Relaxed structures: P3121 GeO2(10-11) on Ia-3 Lu2O3(100)

3 cells of GeO2(10-11) on 1 of Lu2O3(100), with [1-10-1] along [001]; the film is strained by +2.2% and −2.0% in the plane and +0.0% along its normal. The learned potential PET-MAD placed the film on the substrate, for up to three pairs of terminations. DFT then relaxed up to 6 Å on each side of the interface, with the rest of the substrate held and the rest of the film rigid, and the same atoms of each slab alone.

The interface (54 Ge, 64 Lu and 204 O atoms), relaxed in r2SCAN+rVV10:
322
Lattice="10.2395 0 0 0 10.2395 0 0 0 56" pbc="T T F"
O 8.641 6.395 6.986
Lu 4.771 7.437 8.191
Lu 9.754 7.615 8.193
Lu 7.916 5.096 8.442
Lu 2.535 0.127 8.528
O 1.357 8.552 8.923
O 6.37 6.756 9.142
O 3.85 1.578 9.162
O 9.248 3.618 9.2
O 3.634 6.191 9.25
O 4.071 9.027 9.286
O 8.786 9.011 9.276
O 6.956 0.855 9.414
O 6.459 3.995 9.63
O 1.242 1.13 9.723
O 9.104 6.34 9.758
Lu 5.287 0.431 10.416
Lu 7.758 2.461 10.376
Lu 5.215 5.334 10.604
Lu 2.547 7.615 10.59
Lu 7.63 7.798 10.63
Lu 10.178 9.929 10.595
Lu 2.668 2.428 10.687
Lu 10.121 4.731 10.742
O 4.031 3.875 11.648
O 1.131 6.339 11.596
O 6.14 9.032 11.643
O 9.194 1.216 11.68
O 1.57 9.105 11.904
O 3.576 1.097 11.979
O 1.256 3.55 11.974
O 8.688 4.011 12.024
O 6.685 6.244 11.964
O 6.373 1.624 12.05
O 3.877 6.683 12.066
O 8.98 8.693 12.115
Lu 7.64 0.053 12.845
Lu 2.584 5.116 12.856
Lu 4.822 2.536 13.196
Lu 9.899 2.548 13.204
Lu 0.331 7.689 13.188
Lu 5.445 7.681 13.187
Lu 7.667 5.125 13.543
Lu 2.564 10.225 13.523
O 1.23 1.562 14.329
O 6.349 3.558 14.329
O 9.01 6.682 14.329
O 3.89 8.678 14.329
O 8.678 1.11 14.449
O 3.558 4.01 14.449
O 1.562 6.229 14.449
O 6.682 9.13 14.449
O 4.01 1.23 14.781
O 9.13 3.89 14.781
O 6.229 6.349 14.781
O 1.11 9.01 14.781
Lu 0 0.339 15.779
Lu 2.56 2.56 15.779
Lu 7.68 2.56 15.779
Lu 5.12 4.78 15.779
Lu 0 5.459 15.779
Lu 2.56 7.68 15.779
Lu 7.68 7.68 15.779
Lu 5.12 9.9 15.779
O 6.229 1.23 16.777
O 1.11 3.89 16.777
O 4.01 6.349 16.777
O 9.13 9.01 16.777
O 1.562 1.11 17.109
O 6.682 4.01 17.109
O 8.678 6.229 17.109
O 3.558 9.13 17.109
O 9.01 1.562 17.23
O 3.89 3.558 17.23
O 1.23 6.682 17.23
O 6.349 8.678 17.23
Lu 7.68 0 18
Lu 2.56 5.12 18
Lu 0.339 2.56 18.339
Lu 5.459 2.56 18.339
Lu 4.78 7.68 18.339
Lu 9.9 7.68 18.339
Lu 2.56 0 18.679
Lu 7.68 5.12 18.679
O 3.89 1.562 19.449
O 9.01 3.558 19.449
O 6.349 6.682 19.449
O 1.23 8.678 19.449
O 6.682 1.11 19.569
O 1.562 4.01 19.569
O 3.558 6.229 19.569
O 8.678 9.13 19.569
O 1.11 1.23 19.901
O 6.229 3.89 19.901
O 9.13 6.349 19.901
O 4.01 9.01 19.901
Lu 5.12 0.339 20.899
Lu 2.56 2.56 20.899
Lu 7.68 2.56 20.899
Lu 0 4.78 20.899
Lu 5.12 5.459 20.899
Lu 2.56 7.68 20.899
Lu 7.68 7.68 20.899
Lu 0 9.9 20.899
O 9.13 1.23 21.897
O 4.01 3.89 21.897
O 1.11 6.349 21.897
O 6.229 9.01 21.897
O 3.558 1.11 22.229
O 8.678 4.01 22.229
O 6.682 6.229 22.229
O 1.562 9.13 22.229
O 6.349 1.562 22.349
O 1.23 3.558 22.349
O 3.89 6.682 22.349
O 9.01 8.678 22.349
Lu 7.68 0.001 23.094
Lu 2.553 5.133 23.105
Lu 4.785 2.581 23.422
Lu 9.925 2.564 23.433
Lu 0.349 7.695 23.488
Lu 5.42 7.706 23.475
Lu 2.583 0.011 23.818
Lu 7.704 5.164 23.799
O 6.364 3.621 24.384
O 8.72 1.079 24.595
O 1.275 1.585 24.639
O 3.541 3.99 24.635
O 1.559 6.259 24.65
O 3.91 8.749 24.676
O 8.997 6.741 24.813
O 6.678 9.156 24.789
O 9.166 3.898 24.96
O 6.255 6.429 24.987
O 1.111 9.052 24.987
O 4.099 1.261 25.066
Lu 10.196 0.342 25.94
Lu 7.692 2.595 25.877
Lu 5.093 4.874 25.908
Lu 2.632 2.65 26.032
Lu 0.134 5.435 25.997
Lu 7.599 7.776 26.065
Lu 5.117 9.986 26.103
Lu 2.48 7.804 26.193
O 3.847 6.341 26.782
O 8.899 9.19 26.913
O 1.265 3.95 27.046
O 6.683 4.017 26.989
O 6.404 1.157 27.164
O 9.125 1.682 27.201
O 1.071 6.707 27.285
O 3.944 3.641 27.402
O 3.509 9.555 27.46
O 1.706 1.245 27.622
O 6.281 8.508 27.916
Lu 2.582 5.446 28.141
Lu 7.966 0.16 28.291
Lu 5.617 2.905 28.353
Lu 0.234 2.675 28.512
Ge 2.83 0.37 28.678
O 9.244 4.409 28.703
O 2.696 7.336 29.247
O 4.024 1.539 29.485
O 6.062 4.505 29.556
Ge 5.933 8.278 29.636
O 9.197 1.299 29.706
O 10.171 8.318 30.03
O 6.594 1.609 30.102
O 2.03 9.97 30.072
O 3.303 4.907 30.227
O 7.539 8.934 30.182
O 1.359 2.962 30.299
Ge 9.13 4.949 30.319
Ge 1.692 8.231 30.261
O 4.893 9.481 30.4
Ge 5.022 5.274 30.623
O 5.344 6.99 30.641
O 8.144 6.34 30.714
Ge 5.09 0.907 30.797
O 0.508 5.526 30.837
Ge 8.197 1.98 30.911
Ge 8.787 7.943 30.981
Ge 1.831 4.376 31.113
O 8.473 3.636 31.362
O 1.962 7.766 31.94
O 5.166 4.397 32.119
O 8.245 0.908 32.27
O 5.26 1.324 32.48
O 9.002 8.261 32.69
O 2.218 4.528 32.81
O 2.811 1.534 33.502
O 9.718 4.958 33.522
O 6.309 8.373 33.491
Ge 1.964 8.236 33.589
Ge 5.332 4.817 33.776
Ge 8.676 1.389 33.886
Ge 4.465 1.754 34.005
O 0.086 1.943 34.036
Ge 1.146 5.186 34.021
Ge 7.956 8.616 34.04
O 3.567 8.829 34.016
O 6.958 5.403 34.061
O 0.954 9.588 34.058
O 4.36 6.212 34.163
O 7.726 2.793 34.265
Ge 1.474 0.969 34.45
Ge 8.344 4.426 34.444
Ge 4.937 7.845 34.436
O 1.406 6.85 34.504
O 4.8 3.372 34.608
O 8.198 10.208 34.766
O 4.96 0.77 35.392
O 1.546 4.184 35.392
O 8.373 7.597 35.392
O 1.986 1.178 36.111
O 8.812 4.591 36.111
O 5.399 8.005 36.111
O 9.565 1.39 36.902
O 6.152 4.803 36.902
O 2.739 8.216 36.902
Ge 5.193 1.251 37.062
Ge 1.779 4.664 37.062
Ge 8.606 8.077 37.062
O 6.829 1.812 37.355
O 3.415 5.225 37.355
O 0.002 8.639 37.355
Ge 0.972 1.645 37.451
O 4.221 2.624 37.525
Ge 7.798 5.058 37.451
O 0.808 6.037 37.525
Ge 4.385 8.471 37.451
O 7.634 9.45 37.525
Ge 8.195 0.842 37.836
Ge 4.782 4.255 37.836
Ge 1.369 7.668 37.836
O 1.248 3.289 38.002
O 8.074 6.702 38.002
O 4.661 10.116 38.002
O 1.394 0.618 38.798
O 8.22 4.031 38.798
O 4.807 7.444 38.798
O 8.66 1.026 39.516
O 5.246 4.439 39.516
O 1.833 7.852 39.516
O 5.999 1.237 40.307
O 2.586 4.65 40.307
O 9.412 8.063 40.307
Ge 1.627 1.098 40.468
Ge 8.453 4.511 40.468
Ge 5.04 7.924 40.468
O 3.263 1.659 40.76
O 10.089 5.073 40.76
O 6.676 8.486 40.76
Ge 7.645 1.492 40.856
O 0.655 2.471 40.93
Ge 4.232 4.905 40.856
O 7.481 5.885 40.93
Ge 0.819 8.318 40.856
O 4.068 9.298 40.93
Ge 4.63 0.689 41.242
Ge 1.216 4.102 41.242
Ge 8.043 7.515 41.242
O 7.922 3.136 41.407
O 4.508 6.55 41.407
O 1.095 9.963 41.407
O 8.067 0.465 42.203
O 4.654 3.878 42.203
O 1.241 7.291 42.203
O 5.094 0.873 42.921
O 1.681 4.286 42.921
O 8.507 7.699 42.921
O 2.433 1.084 43.712
O 9.26 4.497 43.712
O 5.846 7.91 43.712
Ge 8.367 0.943 43.842
Ge 4.954 4.356 43.842
Ge 1.541 7.769 43.842
O 10.012 1.415 44.046
O 6.599 4.828 44.046
O 3.186 8.242 44.046
Ge 4.066 1.21 44.272
Ge 0.653 4.623 44.272
Ge 7.479 8.036 44.272
O 7.396 2.261 44.409
O 3.983 5.674 44.409
O 0.57 9.088 44.409
Ge 1.106 0.511 44.723
Ge 7.933 3.924 44.723
Ge 4.52 7.337 44.723
O 4.418 2.934 44.902
O 1.004 6.348 44.902
O 7.831 9.761 44.902
O 4.475 0.08 45.497
O 1.062 3.493 45.497
O 7.889 6.906 45.497
O 1.67 0.733 46.333
O 8.497 4.146 46.333
O 5.083 7.559 46.333
O 9.294 0.882 46.803
O 5.881 4.295 46.803
O 2.468 7.708 46.803
Ge 4.438 3.405 46.862
Ge 1.024 6.818 46.862
Ge 7.851 10.231 46.862
O 6.469 0.971 47.113
O 3.055 4.384 47.113
O 9.882 7.797 47.113
Ge 4.806 0.396 47.209
Ge 1.393 3.809 47.209
Ge 8.219 7.222 47.209
O 4.049 1.916 47.637
O 0.635 5.329 47.637
O 7.462 8.742 47.637
Ge 0.608 0.838 47.803
Ge 7.434 4.251 47.803
Ge 4.021 7.664 47.803
O 0.877 2.553 48.231
O 7.703 5.966 48.231
O 4.29 9.379 48.231
O 7.527 3.093 48.97
O 4.114 6.506 48.97
O 0.7 9.92 48.97

The strained slab of P3121 GeO2(10-11) alone (54 Ge and 108 O atoms), relaxed in r2SCAN+rVV10:
162
Lattice="10.2395 0 0 0 10.2395 0 0 0 33.6" pbc="T T F"
O 6.227 5.443 7.045
O 2.011 10.215 7.21
O 9.668 0.591 7.603
O 3.362 5.198 7.748
O 9.932 8.232 7.701
O 6.818 1.446 7.865
O 1.533 2.919 7.952
Ge 5.078 5.387 8.208
Ge 2.3 1.371 8.254
O 3.96 1.96 8.282
Ge 0.735 9.576 8.302
O 7.253 8.538 8.388
Ge 8.477 1.439 8.464
O 0.586 5.352 8.487
Ge 2.097 4.436 8.586
Ge 5.392 1.139 8.813
Ge 8.723 7.676 8.775
O 4.816 9.709 8.829
O 8.242 5.996 8.933
O 8.746 3.133 8.988
Ge 9.366 4.709 9.129
Ge 5.757 8.329 9.206
O 4.877 6.885 9.295
O 1.588 8.257 9.363
O 1.299 0.634 9.546
O 5.213 4.264 9.641
O 8.396 0.622 10.024
O 2.314 4.387 10.368
O 5.728 1.461 10.498
O 9.096 8.136 10.46
Ge 1.883 8.305 11.043
O 9.76 4.756 11.051
O 6.29 8.348 11.118
O 2.955 1.587 11.225
Ge 5.374 4.777 11.276
O 3.576 8.699 11.481
Ge 8.757 1.33 11.561
Ge 1.317 5.095 11.586
O 7.033 5.353 11.592
Ge 4.592 1.851 11.748
Ge 8.035 8.647 11.721
O 0.131 1.941 11.8
O 7.779 2.72 11.941
O 1.419 6.795 11.871
O 4.421 6.08 11.959
O 1.033 9.52 11.982
Ge 1.56 0.949 12.064
Ge 8.328 4.346 12.138
Ge 4.851 7.744 12.138
O 4.867 3.473 12.326
O 8.187 10.201 12.504
O 4.98 0.771 13.052
O 1.567 4.184 13.052
O 8.393 7.597 13.052
O 2.007 1.179 13.77
O 8.833 4.592 13.77
O 5.42 8.005 13.77
O 9.586 1.39 14.561
O 6.173 4.803 14.561
O 2.76 8.216 14.561
Ge 5.213 1.251 14.722
Ge 1.8 4.664 14.722
Ge 8.627 8.077 14.722
O 6.849 1.812 15.014
O 3.436 5.226 15.014
O 0.023 8.639 15.014
Ge 0.992 1.645 15.11
Ge 7.819 5.058 15.11
Ge 4.405 8.471 15.11
O 4.242 2.624 15.184
O 0.829 6.038 15.184
O 7.655 9.451 15.184
Ge 8.216 0.842 15.496
Ge 4.803 4.255 15.496
Ge 1.39 7.668 15.496
O 1.269 3.29 15.661
O 8.095 6.703 15.661
O 4.682 10.116 15.661
O 1.414 0.618 16.457
O 8.241 4.031 16.457
O 4.828 7.444 16.457
O 8.68 1.026 17.175
O 5.267 4.439 17.175
O 1.854 7.852 17.175
O 6.02 1.237 17.966
O 2.607 4.65 17.966
O 9.433 8.063 17.966
Ge 1.647 1.098 18.127
Ge 8.474 4.511 18.127
Ge 5.061 7.925 18.127
O 3.283 1.66 18.419
O 10.11 5.073 18.419
O 6.697 8.486 18.419
Ge 7.666 1.492 18.515
Ge 4.253 4.905 18.515
Ge 0.84 8.319 18.515
O 0.676 2.472 18.589
O 7.502 5.885 18.589
O 4.089 9.298 18.589
Ge 4.65 0.689 18.901
Ge 1.237 4.102 18.901
Ge 8.063 7.516 18.901
O 7.942 3.137 19.066
O 4.529 6.55 19.066
O 1.116 9.963 19.066
O 8.088 0.465 19.862
O 4.675 3.878 19.862
O 1.262 7.291 19.862
O 5.114 0.873 20.58
O 1.701 4.286 20.58
O 8.528 7.699 20.58
O 2.454 1.084 21.372
O 9.28 4.498 21.372
O 5.867 7.911 21.372
Ge 8.388 0.943 21.501
Ge 4.975 4.356 21.501
Ge 1.562 7.769 21.501
O 10.033 1.416 21.705
O 6.62 4.829 21.705
O 3.207 8.242 21.705
Ge 4.087 1.21 21.931
Ge 0.674 4.623 21.931
Ge 7.5 8.037 21.931
O 7.417 2.261 22.068
O 4.004 5.675 22.068
O 0.591 9.088 22.068
Ge 1.127 0.511 22.383
Ge 7.954 3.924 22.383
Ge 4.54 7.337 22.383
O 4.438 2.935 22.561
O 1.025 6.348 22.561
O 7.851 9.761 22.561
O 4.496 0.08 23.156
O 1.083 3.494 23.156
O 7.909 6.907 23.156
O 1.691 0.733 23.992
O 8.517 4.146 23.992
O 5.104 7.559 23.992
O 9.315 0.882 24.463
Ge 4.458 3.405 24.522
O 5.902 4.296 24.463
Ge 1.045 6.818 24.522
O 2.489 7.709 24.463
Ge 7.872 10.232 24.522
O 6.489 0.971 24.772
O 3.076 4.384 24.772
O 9.902 7.797 24.772
Ge 4.827 0.396 24.868
Ge 1.413 3.809 24.868
Ge 8.24 7.222 24.868
O 4.069 1.916 25.297
O 0.656 5.329 25.297
O 7.483 8.742 25.297
Ge 0.628 0.838 25.462
Ge 7.455 4.252 25.462
Ge 4.042 7.665 25.462
O 0.898 2.553 25.891
O 7.724 5.966 25.891
O 4.311 9.38 25.891
O 7.548 3.094 26.629
O 4.134 6.507 26.629
O 0.721 9.92 26.629

The interface (54 Ge, 64 Lu and 204 O atoms), relaxed in r2SCAN+rVV10:
322
Lattice="10.2395 0 0 0 10.2395 0 0 0 56" pbc="T T F"
O 6.517 3.846 6.627
O 8.832 6.405 6.624
Lu 7.676 5.127 7.766
Lu 5.659 2.553 7.86
Lu 9.704 7.688 7.862
Lu 2.559 0.004 8.253
O 3.798 1.747 8.647
O 1.325 8.504 8.647
O 6.686 1.093 8.936
O 9.054 3.707 8.92
O 6.299 6.54 8.917
O 8.674 9.147 8.934
O 1.27 1.055 9.427
O 3.849 9.192 9.428
O 6.228 3.75 9.465
O 9.127 6.491 9.463
Lu 7.818 2.479 10.159
Lu 7.538 7.766 10.157
Lu 5.226 0.359 10.268
Lu 10.132 9.886 10.268
Lu 2.593 2.447 10.353
Lu 9.99 4.841 10.385
Lu 5.369 5.402 10.385
Lu 2.527 7.798 10.354
O 3.978 3.891 11.305
O 1.143 6.353 11.304
O 9.189 1.201 11.35
O 6.17 9.043 11.351
O 3.575 1.12 11.633
O 1.203 3.571 11.601
O 3.92 6.671 11.599
O 1.545 9.122 11.633
O 8.62 3.979 11.715
O 6.742 6.266 11.713
O 6.389 1.565 11.78
O 8.974 8.679 11.78
Lu 2.561 5.123 12.491
Lu 7.679 0.001 12.562
Lu 4.814 2.562 12.871
Lu 9.9 2.554 12.879
Lu 0.304 7.681 12.872
Lu 5.458 7.688 12.878
Lu 2.559 0 13.226
Lu 7.678 5.121 13.266
O 1.23 1.562 14.014
O 6.349 3.558 14.014
O 9.01 6.682 14.014
O 3.89 8.678 14.014
O 8.678 1.11 14.134
O 3.558 4.01 14.134
O 1.562 6.229 14.134
O 6.682 9.13 14.134
O 4.01 1.23 14.466
O 9.13 3.89 14.466
O 6.229 6.349 14.466
O 1.11 9.01 14.466
Lu 0 0.339 15.464
Lu 2.56 2.56 15.464
Lu 7.68 2.56 15.464
Lu 5.12 4.78 15.464
Lu 0 5.459 15.464
Lu 2.56 7.68 15.464
Lu 7.68 7.68 15.464
Lu 5.12 9.9 15.464
O 6.229 1.23 16.462
O 1.11 3.89 16.462
O 4.01 6.349 16.462
O 9.13 9.01 16.462
O 1.562 1.11 16.794
O 6.682 4.01 16.794
O 8.678 6.229 16.794
O 3.558 9.13 16.794
O 9.01 1.562 16.915
O 3.89 3.558 16.915
O 1.23 6.682 16.915
O 6.349 8.678 16.915
Lu 7.68 0 17.685
Lu 2.56 5.12 17.685
Lu 0.339 2.56 18.024
Lu 5.459 2.56 18.024
Lu 4.78 7.68 18.024
Lu 9.9 7.68 18.024
Lu 2.56 0 18.364
Lu 7.68 5.12 18.364
O 3.89 1.562 19.134
O 9.01 3.558 19.134
O 6.349 6.682 19.134
O 1.23 8.678 19.134
O 6.682 1.11 19.254
O 1.562 4.01 19.254
O 3.558 6.229 19.254
O 8.678 9.13 19.254
O 1.11 1.23 19.586
O 6.229 3.89 19.586
O 9.13 6.349 19.586
O 4.01 9.01 19.586
Lu 5.12 0.339 20.584
Lu 2.56 2.56 20.584
Lu 7.68 2.56 20.584
Lu 0 4.78 20.584
Lu 5.12 5.459 20.584
Lu 2.56 7.68 20.584
Lu 7.68 7.68 20.584
Lu 0 9.9 20.584
O 9.13 1.23 21.582
O 4.01 3.89 21.582
O 1.11 6.349 21.582
O 6.229 9.01 21.582
O 3.558 1.11 21.914
O 8.678 4.01 21.914
O 6.682 6.229 21.914
O 1.562 9.13 21.914
O 6.349 1.562 22.034
O 1.23 3.558 22.034
O 3.89 6.682 22.034
O 9.01 8.678 22.034
Lu 2.559 5.121 22.755
Lu 7.669 10.229 22.777
Lu 4.771 2.543 23.149
Lu 9.921 2.552 23.141
Lu 0.338 7.676 23.159
Lu 5.428 7.687 23.158
Lu 7.678 5.122 23.545
Lu 2.562 10.219 23.489
O 1.237 1.543 24.226
O 8.68 1.093 24.327
O 3.506 3.991 24.307
O 1.601 6.224 24.323
O 3.859 8.65 24.283
O 6.66 9.131 24.348
O 6.316 3.59 24.406
O 9.031 6.647 24.437
O 4.028 1.205 24.665
O 9.108 3.868 24.716
O 6.229 6.359 24.714
O 1.078 8.994 24.678
Lu 7.703 2.378 25.618
Lu 4.913 4.826 25.612
Lu 0.209 5.387 25.623
Lu 0.007 0.292 25.703
Lu 7.604 7.833 25.67
Lu 2.637 2.455 25.76
Lu 5.042 9.886 25.787
Lu 2.461 7.752 25.854
O 6.385 1.091 26.603
O 8.926 9.146 26.62
O 1.13 3.793 26.735
O 3.943 6.356 26.762
O 1.542 1.038 26.962
O 3.933 3.63 26.978
O 9.024 1.67 27.117
O 1.209 6.499 27.059
O 6.272 8.606 27.12
O 3.592 9.036 27.089
Lu 7.643 0.008 27.861
Lu 2.582 5.02 27.867
Lu 0.528 2.277 28.164
Lu 4.699 7.687 28.233
O 6.309 6.282 28.78
O 2.194 3.267 29.289
O 3.381 6.158 29.607
O 6.936 9.568 29.746
O 9.901 1.263 29.823
Ge 6.614 5.95 30.412
O 7.426 2.269 30.504
O 0.807 5.723 30.498
O 4.211 9.156 30.45
O 4.687 2.124 30.699
Ge 3.026 2.712 30.692
O 8.272 5.362 30.706
Ge 2.511 5.674 31.005
Ge 5.962 9.002 30.99
Ge 8.961 1.723 31.145
O 5.701 4.634 31.145
O 1.42 8.947 31.078
O 2.281 1.221 31.272
Ge 6.07 2.957 31.364
Ge 9.633 6.15 31.403
O 9.182 7.859 31.424
Ge 2.912 9.844 31.407
O 6.143 7.319 31.459
O 2.839 4.099 31.768
Ge 10.153 9.195 31.879
O 9.043 0.244 32.167
O 9.501 2.939 32.319
O 2.698 6.688 32.436
O 6.038 9.976 32.442
O 6.482 2.626 33.048
O 10.003 5.858 33.095
O 3.229 9.559 33.124
O 7.28 5.873 33.848
O 0.427 9.241 33.786
O 3.837 2.397 33.87
Ge 9.711 2.601 34.021
Ge 2.896 5.995 34.027
Ge 6.271 9.419 34.068
O 1.104 2.032 34.318
O 4.521 5.425 34.34
Ge 5.49 2.178 34.4
Ge 8.907 5.573 34.412
O 7.925 8.86 34.353
Ge 2.197 8.995 34.384
O 1.929 4.64 34.535
O 5.329 8.024 34.509
O 8.753 1.283 34.667
Ge 2.483 2.997 34.784
Ge 5.902 6.388 34.781
Ge 9.247 9.875 34.824
O 5.768 0.552 35.018
O 9.139 3.936 34.978
O 2.33 7.372 34.984
O 5.924 3.204 35.742
O 9.337 6.617 35.742
O 2.511 10.03 35.742
O 2.95 2.796 36.46
O 6.364 6.209 36.46
O 9.777 9.622 36.46
O 0.29 2.584 37.251
O 3.703 5.998 37.251
O 7.116 9.411 37.251
Ge 6.157 2.723 37.411
Ge 9.57 6.137 37.411
Ge 2.744 9.55 37.411
O 7.793 2.162 37.704
O 0.967 5.575 37.704
O 4.38 8.988 37.704
Ge 1.936 2.329 37.8
Ge 5.349 5.743 37.8
Ge 8.762 9.156 37.8
O 5.185 1.35 37.874
O 8.598 4.763 37.874
O 1.772 8.176 37.874
Ge 9.16 3.132 38.185
Ge 2.333 6.546 38.185
Ge 5.747 9.959 38.185
O 2.212 0.685 38.351
O 5.625 4.098 38.351
O 9.039 7.511 38.351
O 2.358 3.357 39.147
O 5.771 6.77 39.147
O 9.184 10.183 39.147
O 9.624 2.949 39.865
O 2.797 6.362 39.865
O 6.211 9.775 39.865
O 6.963 2.737 40.656
O 0.137 6.15 40.656
O 3.55 9.564 40.656
Ge 2.591 2.876 40.817
Ge 6.004 6.289 40.817
Ge 9.417 9.703 40.817
O 4.227 2.315 41.109
O 7.64 5.728 41.109
O 0.814 9.141 41.109
Ge 8.609 2.482 41.205
Ge 1.783 5.895 41.205
Ge 5.196 9.309 41.205
O 1.619 1.503 41.279
O 5.032 4.916 41.279
O 8.446 8.329 41.279
Ge 5.594 3.285 41.591
Ge 9.007 6.699 41.591
Ge 2.181 10.112 41.591
O 8.886 0.838 41.756
O 2.059 4.251 41.756
O 5.473 7.664 41.756
O 5.618 0.096 42.552
O 9.031 3.509 42.552
O 2.205 6.923 42.552
O 6.058 3.101 43.27
O 9.471 6.515 43.27
O 2.645 9.928 43.27
O 3.397 2.89 44.061
O 6.811 6.303 44.061
O 10.224 9.716 44.061
Ge 9.332 3.031 44.191
Ge 2.505 6.445 44.191
Ge 5.919 9.858 44.191
O 0.737 2.559 44.395
O 4.15 5.972 44.395
O 7.563 9.385 44.395
Ge 5.03 2.764 44.621
Ge 8.443 6.177 44.621
Ge 1.617 9.591 44.621
O 8.361 1.713 44.758
O 1.534 5.126 44.758
O 4.947 8.539 44.758
Ge 8.897 0.05 45.072
Ge 2.071 3.463 45.072
Ge 5.484 6.877 45.072
O 5.382 1.04 45.251
O 8.795 4.453 45.251
O 1.969 7.866 45.251
O 2.026 0.481 45.846
O 5.44 3.894 45.846
O 8.853 7.307 45.846
O 2.635 3.241 46.682
O 6.048 6.654 46.682
O 9.461 10.068 46.682
Ge 5.402 0.569 47.211
O 0.019 3.092 47.152
Ge 8.815 3.982 47.211
O 3.432 6.505 47.152
Ge 1.989 7.396 47.211
O 6.846 9.918 47.152
O 7.433 3.003 47.462
O 0.607 6.417 47.462
O 4.02 9.83 47.462
Ge 2.357 0.165 47.558
Ge 5.77 3.578 47.558
Ge 9.183 6.991 47.558
O 5.013 2.058 47.986
O 8.426 5.471 47.986
O 1.6 8.885 47.986
Ge 1.572 3.136 48.152
Ge 4.985 6.549 48.152
Ge 8.398 9.962 48.152
O 1.841 1.421 48.581
O 5.255 4.834 48.581
O 8.668 8.248 48.581
O 8.491 0.881 49.319
O 1.665 4.294 49.319
O 5.078 7.707 49.319
